Relaxed structures: Pm-3m ErMg(100) on P63/mmc Hf3Al3C5(0001)

10 cells of ErMg(100) on 15 of Hf3Al3C5(0001), with [03-1] along [7-5-20]; the film is strained by +2.7% and −1.2% in the plane and −0.7% along its normal. The learned potential PET-MAD placed the film on the substrate, for up to three pairs of terminations. DFT then relaxed up to 6 Å on each side of the interface, with the rest of the substrate held and the rest of the film rigid, and the same atoms of each slab alone.

The interface (45 Al, 75 C, 40 Er, 45 Hf and 40 Mg atoms), relaxed in r2SCAN+rVV10:
245
Lattice="-3.3123 11.474 0 -11.5929 -2.8685 0 0 0 40.96" pbc="T T F"
Al -9.94 -0.002 6.514
Al -6.627 -0.002 6.514
Al -3.315 -0.002 6.514
Al -11.596 2.866 6.514
Al -8.283 2.866 6.514
Al -4.971 2.866 6.514
Al -1.659 2.866 6.514
Al -13.252 5.735 6.514
Al -9.94 5.735 6.514
Al -6.627 5.735 6.514
Al -3.315 5.735 6.514
Al -11.596 8.603 6.514
Al -8.283 8.603 6.514
Al -4.971 8.603 6.514
Al -3.315 11.472 6.514
C -9.939 -1.915 6.735
C -11.595 0.953 6.735
C -8.283 0.953 6.735
C -4.971 0.953 6.735
C -1.659 0.953 6.735
C -13.252 3.822 6.735
C -9.939 3.822 6.735
C -6.627 3.822 6.735
C -3.315 3.822 6.735
C -11.595 6.69 6.735
C -8.283 6.69 6.735
C -4.971 6.69 6.735
C -9.939 9.559 6.735
C -6.627 9.559 6.735
C -3.315 9.559 6.735
Al -9.935 -1.911 8.694
Al -11.591 0.957 8.694
Al -8.279 0.957 8.694
Al -4.967 0.957 8.694
Al -1.655 0.957 8.694
Al -13.248 3.826 8.694
Al -9.935 3.826 8.694
Al -6.623 3.826 8.694
Al -3.311 3.826 8.694
Al -11.591 6.694 8.694
Al -8.279 6.694 8.694
Al -4.967 6.694 8.694
Al -9.935 9.563 8.694
Al -6.623 9.563 8.694
Al -3.311 9.563 8.694
C -9.936 0.001 9.604
C -6.624 0.001 9.604
C -3.312 0.001 9.604
C 0 0.001 9.604
C -11.593 2.869 9.604
C -8.28 2.869 9.604
C -4.968 2.869 9.604
C -1.656 2.869 9.604
C -13.249 5.738 9.604
C -9.936 5.738 9.604
C -6.624 5.738 9.604
C -3.312 5.738 9.604
C -11.593 8.606 9.604
C -8.28 8.606 9.604
C -4.968 8.606 9.604
Hf -11.594 -0.957 10.986
Hf -8.281 -0.957 10.986
Hf -4.969 -0.957 10.986
Hf -9.937 1.912 10.986
Hf -6.625 1.911 10.986
Hf -3.313 1.911 10.986
Hf -11.594 4.78 10.986
Hf -8.281 4.78 10.986
Hf -4.969 4.78 10.986
Hf -1.657 4.78 10.986
Hf -13.25 7.648 10.986
Hf -9.937 7.649 10.986
Hf -6.625 7.648 10.986
Hf -3.313 7.649 10.986
Hf -4.969 10.517 10.986
C -9.937 -1.912 12.283
C -11.593 0.956 12.283
C -8.281 0.956 12.283
C -4.968 0.956 12.283
C -1.656 0.956 12.283
C -13.249 3.825 12.283
C -9.937 3.825 12.283
C -6.625 3.825 12.283
C -3.312 3.825 12.283
C -11.593 6.693 12.283
C -8.281 6.693 12.283
C -4.968 6.693 12.283
C -9.937 9.562 12.283
C -6.624 9.562 12.283
C -3.312 9.562 12.283
Hf -9.941 0.001 13.63
Hf -6.628 0 13.615
Hf -3.307 0.001 13.602
Hf -11.594 2.868 13.636
Hf -8.286 2.867 13.625
Hf -4.965 2.867 13.607
Hf -1.652 2.865 13.622
Hf -13.243 5.734 13.638
Hf -9.942 5.734 13.618
Hf -6.622 5.733 13.602
Hf -3.303 5.732 13.611
Hf -14.899 8.602 13.63
Hf -11.597 8.604 13.633
Hf -8.281 8.605 13.602
Hf -4.96 8.602 13.6
C -4.973 4.764 14.944
C -6.627 7.64 14.927
C -11.578 -0.957 15.013
C -8.292 -0.957 15.02
C -4.986 -0.963 14.951
C -9.94 1.912 15.017
C -6.641 1.91 14.978
C -3.308 1.899 14.953
C -11.594 4.788 15.024
C -8.285 4.774 14.976
C -1.639 4.785 14.986
C -13.245 7.655 15.032
C -9.95 7.651 14.992
C -3.292 7.655 14.973
C -4.95 10.514 14.963
Hf -1.666 0.934 16.247
Hf -4.968 0.955 16.214
Hf -6.617 3.832 16.221
Hf -3.315 3.807 16.229
Hf -8.269 6.699 16.193
Hf -4.966 6.677 16.201
Hf -9.921 9.559 16.228
Hf -6.622 9.552 16.186
Hf -9.947 -1.903 16.282
Hf -11.608 0.963 16.266
Hf -8.279 0.955 16.253
Hf -13.263 3.815 16.274
Hf -9.935 3.848 16.277
Hf -11.579 6.699 16.305
Hf -3.331 9.536 16.259
C -3.317 -0.049 17.587
C -3.338 5.714 17.591
C -4.979 8.571 17.559
C -6.606 0.042 17.733
C -4.942 2.839 17.654
C -1.711 2.87 17.697
C -6.571 5.748 17.663
C -9.911 5.751 17.687
C -8.226 8.626 17.653
C -9.913 -0.04 17.826
C -0.088 0.015 17.847
C -11.609 2.85 17.84
C -8.287 2.94 17.804
C -13.293 5.715 17.922
C -11.544 8.556 17.877
Al -4.963 -0.927 18.463
Al -3.326 1.753 18.49
Al -6.614 2.002 18.5
Al -4.94 4.7 18.504
Al -1.758 4.796 18.522
Al -8.227 4.938 18.477
Al -9.744 7.626 18.51
Al -3.447 7.556 18.509
Al -6.592 7.657 18.471
Al -5.08 10.365 18.499
Al -8.174 -0.977 18.553
Al -11.668 -0.875 18.573
Al -9.909 1.882 18.569
Al -13.324 7.7 18.613
Al -11.531 4.794 18.655
Er -8.321 3.28 20.762
Er -11.251 8.247 20.797
Er -9.753 -0.314 20.922
Er -0.759 0.204 20.902
Er -6.378 0.375 20.858
Er -11.713 2.471 20.945
Er -3.123 3.408 20.905
Er -13.657 5.604 20.884
Er -5.272 6.432 20.91
Er -7.538 9.194 20.935
Mg -8.268 6.565 22.483
Mg -11.006 5.045 22.646
Mg -3.617 0.607 22.743
Mg -5.846 3.642 22.77
Mg -4.746 9.035 22.804
Mg -2.708 5.849 22.882
Mg -12.214 -0.19 22.969
Mg -13.367 8.15 23.015
Mg -6.995 -1.47 23.146
Mg -8.942 1.636 23.153
Er -5.439 6.356 24.57
Er -7.513 9.41 24.586
Er -1.108 0.038 24.723
Er -6.265 1.169 24.72
Er -11.641 2.408 24.655
Er -3.232 3.206 24.669
Er -8.486 4.33 24.711
Er -13.76 5.486 24.653
Er -10.635 7.401 24.736
Er -9.566 -0.856 24.813
Mg -6.854 -1.412 26.521
Mg -12.153 -0.265 26.521
Mg -3.707 0.596 26.521
Mg -9.007 1.743 26.521
Mg -5.86 3.751 26.521
Mg -11.16 4.899 26.521
Mg -2.713 5.759 26.521
Mg -8.013 6.907 26.521
Mg -13.313 8.054 26.521
Mg -4.866 8.915 26.521
Er -9.504 -0.838 28.382
Er -1.057 0.022 28.382
Er -6.357 1.17 28.382
Er -11.656 2.317 28.382
Er -3.21 3.178 28.382
Er -8.51 4.325 28.382
Er -13.809 5.472 28.382
Er -5.363 6.333 28.382
Er -10.663 7.48 28.382
Er -7.516 9.488 28.382
Mg -6.851 -1.412 30.267
Mg -12.151 -0.265 30.267
Mg -3.704 0.596 30.267
Mg -9.004 1.743 30.267
Mg -5.857 3.751 30.267
Mg -11.157 4.899 30.267
Mg -2.711 5.759 30.267
Mg -8.01 6.907 30.267
Mg -13.31 8.054 30.267
Mg -4.864 8.915 30.267
Er -9.501 -0.84 32.195
Er -1.055 0.021 32.195
Er -6.355 1.168 32.195
Er -11.654 2.316 32.195
Er -3.208 3.176 32.195
Er -8.508 4.323 32.195
Er -13.807 5.471 32.195
Er -5.361 6.331 32.195
Er -10.661 7.479 32.195
Er -7.514 9.487 32.195
Mg -6.849 -1.413 34.161
Mg -12.148 -0.266 34.161
Mg -3.702 0.594 34.161
Mg -9.002 1.742 34.161
Mg -5.855 3.75 34.161
Mg -11.155 4.897 34.161
Mg -2.708 5.758 34.161
Mg -8.008 6.905 34.161
Mg -13.308 8.053 34.161
Mg -4.861 8.913 34.161

The strained slab of Pm-3m ErMg(100) alone (40 Er and 40 Mg atoms), relaxed in r2SCAN+rVV10:
80
Lattice="-3.3123 11.474 0 -11.5929 -2.8685 0 0 0 26.88" pbc="T T F"
Er -9.532 -0.876 6.957
Er -1.086 -0.015 6.957
Er -6.385 1.132 6.957
Er -11.685 2.279 6.957
Er -3.239 3.14 6.957
Er -8.538 4.287 6.957
Er -13.838 5.435 6.957
Er -5.392 6.295 6.957
Er -10.691 7.443 6.957
Er -7.545 9.451 6.957
Mg -6.882 -1.45 8.735
Mg -12.182 -0.303 8.735
Mg -3.736 0.558 8.735
Mg -9.035 1.705 8.735
Mg -5.889 3.713 8.735
Mg -11.188 4.861 8.735
Mg -2.742 5.721 8.735
Mg -8.042 6.869 8.735
Mg -13.341 8.016 8.735
Mg -4.895 8.877 8.735
Er -9.532 -0.876 10.582
Er -1.086 -0.016 10.582
Er -6.386 1.132 10.582
Er -11.685 2.279 10.582
Er -3.239 3.14 10.582
Er -8.539 4.287 10.582
Er -13.838 5.434 10.582
Er -5.392 6.295 10.582
Er -10.692 7.442 10.582
Er -7.545 9.45 10.582
Mg -6.883 -1.45 12.461
Mg -12.183 -0.303 12.461
Mg -3.736 0.558 12.461
Mg -9.036 1.705 12.461
Mg -5.889 3.713 12.461
Mg -11.189 4.861 12.461
Mg -2.743 5.721 12.461
Mg -8.042 6.869 12.461
Mg -13.342 8.016 12.461
Mg -4.896 8.877 12.461
Er -9.533 -0.876 14.321
Er -1.087 -0.016 14.321
Er -6.386 1.132 14.321
Er -11.686 2.279 14.321
Er -3.239 3.14 14.321
Er -8.539 4.287 14.321
Er -13.839 5.434 14.321
Er -5.392 6.295 14.321
Er -10.692 7.442 14.321
Er -7.545 9.45 14.321
Mg -6.88 -1.45 16.207
Mg -12.18 -0.303 16.207
Mg -3.733 0.558 16.207
Mg -9.033 1.705 16.207
Mg -5.886 3.713 16.207
Mg -11.186 4.861 16.207
Mg -2.74 5.721 16.207
Mg -8.04 6.869 16.207
Mg -13.339 8.016 16.207
Mg -4.893 8.877 16.207
Er -9.53 -0.878 18.134
Er -1.084 -0.017 18.134
Er -6.384 1.13 18.134
Er -11.684 2.278 18.134
Er -3.237 3.138 18.134
Er -8.537 4.286 18.134
Er -13.837 5.433 18.134
Er -5.39 6.294 18.134
Er -10.69 7.441 18.134
Er -7.543 9.449 18.134
Mg -6.878 -1.451 20.1
Mg -12.178 -0.304 20.1
Mg -3.731 0.557 20.1
Mg -9.031 1.704 20.1
Mg -5.884 3.712 20.1
Mg -11.184 4.859 20.1
Mg -2.738 5.72 20.1
Mg -8.037 6.867 20.1
Mg -13.337 8.015 20.1
Mg -4.891 8.875 20.1

The interface (45 Al, 75 C, 40 Er, 45 Hf and 40 Mg atoms), relaxed in r2SCAN+rVV10:
245
Lattice="-3.3123 11.474 0 -11.5929 -2.8685 0 0 0 40.32" pbc="T T F"
Al -11.588 -0.955 6.542
Al -8.276 -0.955 6.542
Al -4.964 -0.955 6.542
Al -9.932 1.913 6.542
Al -6.62 1.913 6.542
Al -3.308 1.913 6.542
Al -11.588 4.782 6.542
Al -8.276 4.782 6.542
Al -4.964 4.782 6.542
Al -1.652 4.782 6.542
Al -13.245 7.65 6.542
Al -9.932 7.65 6.542
Al -6.62 7.65 6.542
Al -3.308 7.65 6.542
Al -4.964 10.519 6.542
C -9.932 -0.001 7.079
C -6.619 -0.001 7.079
C -3.307 -0.001 7.079
C -11.588 2.868 7.079
C -8.275 2.868 7.079
C -4.963 2.868 7.079
C -1.651 2.868 7.079
C -13.244 5.736 7.079
C -9.932 5.736 7.079
C -6.619 5.736 7.079
C -3.307 5.736 7.079
C -14.9 8.605 7.079
C -11.588 8.605 7.079
C -8.275 8.605 7.079
C -4.963 8.605 7.079
Hf -9.938 -1.913 8.753
Hf -11.594 0.956 8.753
Hf -8.281 0.956 8.753
Hf -4.969 0.956 8.753
Hf -1.657 0.956 8.753
Hf -13.25 3.824 8.753
Hf -9.938 3.824 8.753
Hf -6.625 3.824 8.753
Hf -3.313 3.824 8.753
Hf -11.594 6.693 8.753
Hf -8.281 6.693 8.753
Hf -4.969 6.693 8.753
Hf -9.938 9.561 8.753
Hf -6.625 9.561 8.753
Hf -3.313 9.561 8.753
C -11.594 -0.958 9.95
C -8.282 -0.958 9.95
C -4.97 -0.958 9.95
C -9.938 1.911 9.95
C -6.626 1.911 9.95
C -3.313 1.911 9.95
C -11.594 4.779 9.95
C -8.282 4.779 9.95
C -4.97 4.779 9.95
C -1.657 4.779 9.95
C -13.25 7.648 9.95
C -9.938 7.648 9.95
C -6.626 7.648 9.95
C -3.313 7.648 9.95
C -4.97 10.516 9.95
Hf -9.937 0 11.316
Hf -6.625 0 11.316
Hf -3.312 0 11.316
Hf 0 0 11.316
Hf -11.593 2.869 11.316
Hf -8.281 2.869 11.316
Hf -4.968 2.868 11.316
Hf -1.656 2.868 11.316
Hf -13.249 5.737 11.316
Hf -9.937 5.737 11.316
Hf -6.624 5.737 11.316
Hf -3.312 5.737 11.316
Hf -11.593 8.605 11.316
Hf -8.281 8.605 11.316
Hf -4.968 8.605 11.316
C -9.937 -1.912 12.672
C -11.593 0.956 12.672
C -8.281 0.956 12.672
C -4.968 0.956 12.672
C -1.656 0.956 12.672
C -13.249 3.825 12.672
C -9.937 3.825 12.672
C -6.625 3.825 12.672
C -3.312 3.825 12.672
C -11.593 6.693 12.672
C -8.281 6.693 12.672
C -4.968 6.693 12.672
C -9.937 9.562 12.672
C -6.624 9.562 12.672
C -3.312 9.562 12.672
Hf -11.577 -0.973 13.856
Hf -5.001 -0.96 13.855
Hf -8.272 -0.946 13.936
Hf -9.916 1.927 13.905
Hf -6.652 1.911 13.87
Hf -3.316 1.895 13.887
Hf -11.579 4.795 13.884
Hf -8.284 4.788 13.89
Hf -4.992 4.777 13.872
Hf -1.634 4.777 13.864
Hf -13.245 7.642 13.867
Hf -3.291 7.65 13.873
Hf -9.935 7.659 13.92
Hf -6.655 7.653 13.852
Hf -4.956 10.503 13.887
C -8.287 2.855 15.347
C -13.22 5.71 15.336
C -8.321 8.616 15.329
C -6.661 -0.009 15.356
C -1.646 2.852 15.436
C -6.664 5.741 15.435
C -14.875 8.563 15.352
C -3.325 0.038 15.488
C -11.546 2.832 15.507
C -4.995 2.885 15.51
C -9.931 5.758 15.508
C -3.306 5.781 15.481
C -4.97 8.658 15.489
C -9.9 -0.034 15.588
C -11.579 8.6 15.61
Al -3.279 3.855 16.043
Al -5.033 6.713 16.037
Al -11.589 0.891 16.128
Al -5.116 0.927 16.115
Al -1.518 0.94 16.095
Al -13.178 3.851 16.123
Al -6.765 9.548 16.074
Al -3.16 9.555 16.145
Al -10.001 -1.989 16.2
Al -9.853 3.826 16.18
Al -6.742 3.82 16.154
Al -11.653 6.636 16.198
Al -8.27 6.783 16.186
Al -8.199 1.017 16.255
Al -9.854 9.623 16.252
Al -3.295 0.093 17.59
Al -5.023 8.71 17.625
Al -4.9 2.895 17.72
Al -3.403 5.815 17.753
Al -11.527 2.739 17.93
Al -1.768 2.831 17.929
Al -9.906 -0.062 17.995
Al -6.521 5.728 18.032
Al -11.57 8.618 17.995
C -3.325 3.922 18.111
Al -9.924 5.836 18.072
C -4.972 6.835 18.087
C -6.587 9.709 18.091
C -1.666 0.944 18.164
C -4.901 1.013 18.174
C -13.221 3.628 18.16
C -6.569 3.805 18.175
C -9.988 3.881 18.192
C -8.2 6.706 18.225
C -3.291 9.395 18.186
C -10.025 -2.014 18.32
C -11.644 0.828 18.253
C -8.29 1.006 18.296
C -11.675 6.665 18.28
C -9.888 9.574 18.301
Al -3.441 11.29 18.313
Al -13.254 5.51 18.399
Al -6.548 0.079 18.628
Al -8.304 3.007 18.623
Al -8.118 8.649 18.58
Er -2.107 4.93 20.038
Er -11.776 -0.944 20.179
Er -3.533 -0.253 20.172
Er -4.403 8.131 20.168
Er -5.774 2.926 20.318
Er -13.069 7.561 20.304
Er -10.929 4.323 20.357
Er -8.701 0.915 20.636
Er -7.946 6.251 20.552
Er -10.027 9.333 20.665
Mg -2.941 2.43 22.17
Mg -8.311 3.552 22.244
Mg -13.557 4.794 22.183
Mg -5.052 5.59 22.175
Mg -7.252 8.806 22.2
Mg -4.148 10.809 22.163
Mg -6.056 0.423 22.287
Mg -11.378 1.622 22.325
Mg -10.503 6.738 22.418
Mg -9.317 -1.577 22.477
Er -11.947 -0.973 24.116
Er -3.455 -0.116 24.1
Er -5.62 3.046 24.082
Er -2.48 5.042 24.082
Er -7.752 6.183 24.112
Er -13.121 7.304 24.15
Er -4.64 8.199 24.083
Er -8.727 1.018 24.186
Er -10.91 4.146 24.151
Er -9.899 9.343 24.181
Mg -9.262 -1.563 25.961
Mg -6.115 0.445 25.961
Mg -11.415 1.592 25.961
Mg -2.968 2.453 25.961
Mg -8.268 3.6 25.961
Mg -13.567 4.748 25.961
Mg -5.121 5.608 25.961
Mg -10.421 6.756 25.961
Mg -7.274 8.764 25.961
Mg -4.128 10.772 25.961
Er -11.911 -0.989 27.822
Er -3.465 -0.129 27.822
Er -8.765 1.019 27.822
Er -5.618 3.027 27.822
Er -10.918 4.174 27.822
Er -2.471 5.035 27.822
Er -7.771 6.182 27.822
Er -13.071 7.329 27.822
Er -4.624 8.19 27.822
Er -9.924 9.337 27.822
Mg -9.259 -1.563 29.707
Mg -6.112 0.445 29.707
Mg -11.412 1.592 29.707
Mg -2.966 2.453 29.707
Mg -8.265 3.6 29.707
Mg -13.565 4.748 29.707
Mg -5.118 5.608 29.707
Mg -10.418 6.756 29.707
Mg -7.271 8.764 29.707
Mg -4.125 10.772 29.707
Er -11.909 -0.991 31.635
Er -3.463 -0.13 31.635
Er -8.763 1.017 31.635
Er -5.616 3.025 31.635
Er -10.916 4.172 31.635
Er -2.469 5.033 31.635
Er -7.769 6.181 31.635
Er -13.068 7.328 31.635
Er -4.622 8.188 31.635
Er -9.922 9.336 31.635
Mg -9.257 -1.564 33.6
Mg -6.11 0.444 33.6
Mg -11.409 1.591 33.6
Mg -2.963 2.451 33.6
Mg -8.263 3.599 33.6
Mg -13.562 4.746 33.6
Mg -5.116 5.607 33.6
Mg -10.416 6.754 33.6
Mg -7.269 8.762 33.6
Mg -4.123 10.77 33.6

The interface (45 Al, 75 C, 40 Er, 45 Hf and 40 Mg atoms), relaxed in r2SCAN+rVV10:
245
Lattice="-3.3123 11.474 0 -11.5929 -2.8685 0 0 0 40.32" pbc="T T F"
Al -9.94 -0.002 6.546
Al -6.627 -0.002 6.546
Al -3.315 -0.002 6.546
Al -11.596 2.866 6.546
Al -8.283 2.866 6.546
Al -4.971 2.866 6.546
Al -1.659 2.866 6.546
Al -13.252 5.735 6.546
Al -9.94 5.735 6.546
Al -6.627 5.735 6.546
Al -3.315 5.735 6.546
Al -11.596 8.603 6.546
Al -8.283 8.603 6.546
Al -4.971 8.603 6.546
Al -3.315 11.472 6.546
C -9.939 -1.915 6.766
C -11.595 0.953 6.766
C -8.283 0.953 6.766
C -4.971 0.953 6.766
C -1.659 0.953 6.766
C -13.252 3.822 6.766
C -9.939 3.822 6.766
C -6.627 3.822 6.766
C -3.315 3.822 6.766
C -11.595 6.69 6.766
C -8.283 6.69 6.766
C -4.971 6.69 6.766
C -9.939 9.559 6.766
C -6.627 9.559 6.766
C -3.315 9.559 6.766
Al -9.935 -1.911 8.726
Al -11.591 0.957 8.726
Al -8.279 0.957 8.726
Al -4.967 0.957 8.726
Al -1.655 0.957 8.726
Al -13.248 3.826 8.726
Al -9.935 3.826 8.726
Al -6.623 3.826 8.726
Al -3.311 3.826 8.726
Al -11.591 6.694 8.726
Al -8.279 6.694 8.726
Al -4.967 6.694 8.726
Al -9.935 9.563 8.726
Al -6.623 9.563 8.726
Al -3.311 9.563 8.726
C -9.936 0.001 9.636
C -6.624 0.001 9.636
C -3.312 0.001 9.636
C 0 0.001 9.636
C -11.593 2.869 9.636
C -8.28 2.869 9.636
C -4.968 2.869 9.636
C -1.656 2.869 9.636
C -13.249 5.738 9.636
C -9.936 5.738 9.636
C -6.624 5.738 9.636
C -3.312 5.738 9.636
C -11.593 8.606 9.636
C -8.28 8.606 9.636
C -4.968 8.606 9.636
Hf -11.594 -0.957 11.018
Hf -8.281 -0.957 11.018
Hf -4.969 -0.957 11.018
Hf -9.937 1.912 11.018
Hf -6.625 1.911 11.018
Hf -3.313 1.911 11.018
Hf -11.594 4.78 11.018
Hf -8.281 4.78 11.018
Hf -4.969 4.78 11.018
Hf -1.657 4.78 11.018
Hf -13.25 7.648 11.018
Hf -9.937 7.649 11.018
Hf -6.625 7.648 11.018
Hf -3.313 7.649 11.018
Hf -4.969 10.517 11.018
C -9.937 -1.912 12.314
C -11.593 0.956 12.314
C -8.281 0.956 12.314
C -4.968 0.956 12.314
C -1.656 0.956 12.314
C -13.249 3.825 12.314
C -9.937 3.825 12.314
C -6.625 3.825 12.314
C -3.312 3.825 12.314
C -11.593 6.693 12.314
C -8.281 6.693 12.314
C -4.968 6.693 12.314
C -9.937 9.562 12.314
C -6.624 9.562 12.314
C -3.312 9.562 12.314
Hf -6.626 -0.002 13.645
Hf -3.309 -0.001 13.642
Hf -8.282 2.865 13.646
Hf -4.968 2.869 13.639
Hf -1.647 2.866 13.643
Hf -9.937 5.734 13.649
Hf -6.629 5.738 13.643
Hf -3.308 5.738 13.641
Hf -14.896 8.601 13.645
Hf -8.282 8.606 13.646
Hf -4.965 8.604 13.638
Hf -9.935 -0.004 13.66
Hf -11.592 2.863 13.659
Hf -13.244 5.73 13.655
Hf -11.592 8.601 13.652
C -11.583 -0.956 15.027
C -8.284 -0.957 15.019
C -4.965 -0.951 15.004
C -9.942 1.906 15.028
C -6.624 1.912 15.011
C -3.308 1.907 15
C -11.596 4.774 15.027
C -8.285 4.78 15.012
C -4.975 4.777 14.996
C -1.647 4.778 15.025
C -13.24 7.646 15.021
C -9.94 7.647 15.014
C -3.305 7.641 15.009
C -6.629 7.654 15
C -4.959 10.513 15.003
Hf -4.97 0.961 16.245
Hf -6.631 3.828 16.247
Hf -3.318 3.827 16.232
Hf -4.989 6.7 16.24
Hf -9.933 -1.916 16.296
Hf -11.602 0.948 16.312
Hf -8.281 0.948 16.274
Hf -1.646 0.939 16.255
Hf -13.26 3.819 16.303
Hf -9.941 3.823 16.266
Hf -11.586 6.696 16.288
Hf -8.284 6.705 16.267
Hf -3.303 9.546 16.264
Hf -9.935 9.561 16.267
Hf -6.617 9.57 16.255
C -6.612 0.017 17.72
C -8.273 2.873 17.714
C -1.648 2.855 17.692
C -9.928 5.733 17.735
C -3.334 5.713 17.686
C -14.888 8.584 17.705
C -8.282 8.648 17.733
C -4.979 8.59 17.671
C -3.249 -0.005 17.791
C -4.94 2.882 17.773
C -13.289 5.708 17.826
C -6.62 5.777 17.791
C -11.562 8.58 17.765
C -9.928 -0.037 17.866
C -11.616 2.845 17.859
Al -4.954 -0.886 18.498
Al -6.607 1.946 18.467
Al -3.238 1.938 18.491
Al -8.264 4.784 18.471
Al -4.937 4.825 18.528
Al -11.699 -1.041 18.601
Al -8.195 -1.004 18.604
Al -9.89 1.919 18.594
Al -1.798 4.694 18.583
Al -11.579 4.804 18.585
Al -3.474 7.547 18.558
Al -9.873 7.636 18.561
Al -13.269 7.677 18.566
Al -6.627 7.771 18.569
Al -4.829 10.414 18.575
Mg -3.001 0.044 20.453
Mg -4.787 2.908 20.524
Mg -13.647 5.648 20.499
Mg -6.628 5.892 20.539
Mg -10.04 -0.26 20.553
Mg -11.893 2.714 20.553
Mg -11.526 7.701 20.85
Mg -7.439 1.159 20.899
Mg -9.389 4.212 20.881
Mg -8.515 9.244 20.851
Er -5.301 8.68 21.437
Er -1.631 2.773 21.523
Er -3.468 5.75 21.484
Er -14.655 8.462 21.458
Er -8.994 6.805 22.64
Er -7.818 -1.322 22.68
Er -4.889 0.6 22.712
Er -6.852 3.702 22.741
Er -9.92 1.805 22.797
Er -11.85 4.855 22.755
Mg -1.978 -0.001 23.948
Mg -6.091 6.48 24.022
Mg -3.162 8.412 23.962
Mg -10.658 -0.944 24.101
Mg -12.791 2.195 24.113
Mg -3.978 3.327 24.059
Mg -11.812 7.558 24.201
Mg -8.266 9.399 24.187
Mg -7.348 1.191 24.484
Mg -9.376 4.328 24.501
Er -7.797 -1.399 26.13
Er -4.651 0.609 26.13
Er -9.95 1.757 26.13
Er -1.504 2.617 26.13
Er -6.804 3.765 26.13
Er -12.103 4.912 26.13
Er -3.657 5.773 26.13
Er -8.957 6.92 26.13
Er -14.256 8.068 26.13
Er -5.81 8.928 26.13
Mg -10.447 -0.825 27.991
Mg -2.001 0.036 27.991
Mg -7.301 1.183 27.991
Mg -12.6 2.331 27.991
Mg -4.154 3.191 27.991
Mg -9.454 4.338 27.991
Mg -6.307 6.346 27.991
Mg -11.607 7.494 27.991
Mg -3.16 8.354 27.991
Mg -8.46 9.502 27.991
Er -7.8 -1.4 29.91
Er -4.653 0.608 29.91
Er -9.952 1.756 29.91
Er -1.506 2.616 29.91
Er -6.806 3.764 29.91
Er -12.105 4.911 29.91
Er -3.659 5.772 29.91
Er -8.959 6.919 29.91
Er -14.258 8.066 29.91
Er -5.812 8.927 29.91
Mg -10.444 -0.823 31.818
Mg -1.998 0.037 31.818
Mg -7.297 1.185 31.818
Mg -12.597 2.332 31.818
Mg -4.151 3.193 31.818
Mg -9.45 4.34 31.818
Mg -6.304 6.348 31.818
Mg -11.603 7.495 31.818
Mg -3.157 8.356 31.818
Mg -8.457 9.504 31.818
Er -7.794 -1.4 33.669
Er -4.647 0.608 33.669
Er -9.947 1.756 33.669
Er -1.501 2.616 33.669
Er -6.8 3.763 33.669
Er -12.1 4.911 33.669
Er -3.654 5.771 33.669
Er -8.953 6.919 33.669
Er -14.253 8.066 33.669
Er -5.807 8.927 33.669

The strained slab of Pm-3m ErMg(100) alone (40 Er and 40 Mg atoms), relaxed in r2SCAN+rVV10:
80
Lattice="-3.3123 11.474 0 -11.5929 -2.8685 0 0 0 26.88" pbc="T T F"
Mg -10.474 -0.844 6.864
Mg -2.024 0.017 6.864
Mg -7.325 1.166 6.864
Mg -12.626 2.311 6.865
Mg -4.178 3.172 6.865
Mg -9.477 4.32 6.865
Mg -6.331 6.328 6.866
Mg -11.627 7.474 6.865
Mg -3.186 8.333 6.865
Mg -8.484 9.479 6.865
Er -7.823 -1.417 8.847
Er -4.676 0.59 8.848
Er -9.975 1.738 8.848
Er -1.529 2.598 8.848
Er -6.828 3.745 8.849
Er -12.128 4.892 8.849
Er -3.681 5.753 8.85
Er -8.982 6.901 8.85
Er -14.28 8.048 8.848
Er -5.834 8.909 8.849
Mg -10.472 -0.844 10.714
Mg -2.026 0.017 10.715
Mg -7.326 1.164 10.714
Mg -12.625 2.311 10.715
Mg -4.179 3.171 10.715
Mg -9.479 4.319 10.715
Mg -6.332 6.327 10.715
Mg -11.632 7.475 10.715
Mg -3.185 8.335 10.715
Mg -8.486 9.483 10.715
Er -7.823 -1.418 12.562
Er -4.676 0.59 12.562
Er -9.976 1.738 12.562
Er -1.53 2.598 12.562
Er -6.829 3.745 12.562
Er -12.129 4.893 12.562
Er -3.683 5.754 12.562
Er -8.982 6.901 12.562
Er -14.282 8.048 12.562
Er -5.836 8.909 12.562
Mg -10.473 -0.844 14.423
Mg -2.027 0.016 14.423
Mg -7.326 1.164 14.423
Mg -12.626 2.311 14.423
Mg -4.18 3.172 14.423
Mg -9.479 4.319 14.423
Mg -6.332 6.327 14.423
Mg -11.632 7.475 14.423
Mg -3.186 8.335 14.423
Mg -8.486 9.482 14.423
Er -7.825 -1.419 16.342
Er -4.678 0.589 16.342
Er -9.978 1.736 16.342
Er -1.532 2.597 16.342
Er -6.831 3.744 16.342
Er -12.131 4.892 16.342
Er -3.685 5.752 16.342
Er -8.984 6.9 16.342
Er -14.284 8.047 16.342
Er -5.838 8.908 16.342
Mg -10.47 -0.842 18.25
Mg -2.023 0.018 18.25
Mg -7.323 1.166 18.25
Mg -12.623 2.313 18.25
Mg -4.176 3.174 18.25
Mg -9.476 4.321 18.25
Mg -6.329 6.329 18.25
Mg -11.629 7.476 18.25
Mg -3.182 8.337 18.25
Mg -8.482 9.484 18.25
Er -7.82 -1.419 20.101
Er -4.673 0.589 20.101
Er -9.973 1.736 20.101
Er -1.526 2.597 20.101
Er -6.826 3.744 20.101
Er -12.126 4.892 20.101
Er -3.679 5.752 20.101
Er -8.979 6.9 20.101
Er -14.278 8.047 20.101
Er -5.832 8.907 20.101
